Relaxed structures: Im-3m Ra(110) on P63/mmc Ti(10-11)

4 cells of Ra(110) on 5 of Ti(10-11), with [1-11] along [4-51-3]; the film is strained by +1.7% and −0.3% in the plane and −0.1% along its normal. The learned potential PET-MAD placed the film on the substrate, for up to three pairs of terminations. DFT then relaxed up to 6 Å on each side of the interface, with the rest of the substrate held and the rest of the film rigid, and the same atoms of each slab alone.

The interface (Ra16Ti60), relaxed in r2SCAN+rVV10:
76
Lattice="-7.325 -5.2863 0 7.325 -5.2863 0 0 0 38.4" pbc="T T F"
Ti -5.869 -5.401 6.59
Ti -2.938 -5.401 6.59
Ti -0.009 -5.4 6.59
Ti 2.922 -5.401 6.59
Ti 5.852 -5.401 6.59
Ti -1.476 -7.837 6.976
Ti 1.454 -7.837 6.976
Ti -2.941 -2.551 6.976
Ti -0.011 -2.551 6.976
Ti 2.919 -2.551 6.976
Ti 0.001 -9.565 8.618
Ti -4.394 -4.278 8.618
Ti -1.464 -4.278 8.618
Ti 1.466 -4.278 8.618
Ti 4.396 -4.278 8.618
Ti -2.934 -6.689 9.049
Ti -0.004 -6.689 9.049
Ti 2.926 -6.689 9.049
Ti -1.469 -1.403 9.049
Ti 1.461 -1.403 9.049
Ti -1.466 -8.329 10.883
Ti 1.464 -8.329 10.883
Ti -2.931 -3.043 10.883
Ti -0.001 -3.043 10.883
Ti 2.929 -3.043 10.883
Ti -4.395 -5.483 11.252
Ti -1.465 -5.483 11.252
Ti 1.465 -5.483 11.252
Ti 4.395 -5.483 11.252
Ti 0 -0.197 11.252
Ti -2.93 -7.111 13.107
Ti 0 -7.111 13.107
Ti 2.93 -7.111 13.107
Ti -1.465 -1.825 13.107
Ti 1.465 -1.825 13.107
Ti -2.936 -4.263 13.447
Ti -5.867 -4.273 13.493
Ti 0.003 -4.269 13.489
Ti 2.922 -4.26 13.471
Ti 5.862 -4.26 13.461
Ti -4.37 -5.875 15.346
Ti -1.494 -5.867 15.333
Ti 4.397 -5.86 15.329
Ti 1.478 -5.872 15.361
Ti -0.025 -0.587 15.356
Ti -2.934 -8.302 15.722
Ti -0.034 -8.3 15.697
Ti 2.945 -8.31 15.684
Ti -1.495 -3.018 15.688
Ti 1.474 -3.012 15.71
Ti -5.868 -4.69 17.417
Ti -0.006 -4.691 17.442
Ti -2.951 -4.752 17.623
Ti 2.894 -4.709 17.563
Ti 5.89 -4.72 17.589
Ti 4.374 -7.178 17.725
Ti -4.436 -7.157 17.829
Ti -1.436 -7.156 17.778
Ti 1.465 -7.134 17.887
Ti -0.021 -1.85 17.877
Ra -6.171 -4.634 20.704
Ra 0.818 -4.601 20.703
Ra -2.655 -7.441 20.891
Ra 4.593 -7.023 20.881
Ra 0.927 -7.229 24.486
Ra -2.751 -4.583 24.543
Ra 0.93 -1.969 24.503
Ra 4.605 -4.602 24.634
Ra -2.626 -7.242 28.13
Ra -6.289 -4.599 28.13
Ra 1.036 -4.599 28.13
Ra -2.627 -1.955 28.13
Ra 1.53 -7.239 31.831
Ra -2.133 -4.596 31.831
Ra 5.192 -4.596 31.831
Ra 1.53 -1.952 31.831

The strained slab of Im-3m Ra(110) alone (Ra16), relaxed in r2SCAN+rVV10:
16
Lattice="-7.325 -5.2863 0 7.325 -5.2863 0 0 0 25.6" pbc="T T F"
Ra -2.614 -1.937 7.549
Ra -2.586 -7.268 7.625
Ra -6.244 -4.617 7.602
Ra 1.04 -4.585 7.601
Ra 0.987 -7.247 11.195
Ra 4.697 -4.66 11.193
Ra -2.637 -4.555 11.176
Ra 1.071 -1.965 11.211
Ra 0.877 -9.891 14.826
Ra -2.786 -7.248 14.826
Ra 4.539 -7.248 14.826
Ra 0.877 -4.605 14.826
Ra 1.37 -7.245 18.526
Ra -2.292 -4.602 18.526
Ra 5.033 -4.602 18.526
Ra 1.37 -1.959 18.526
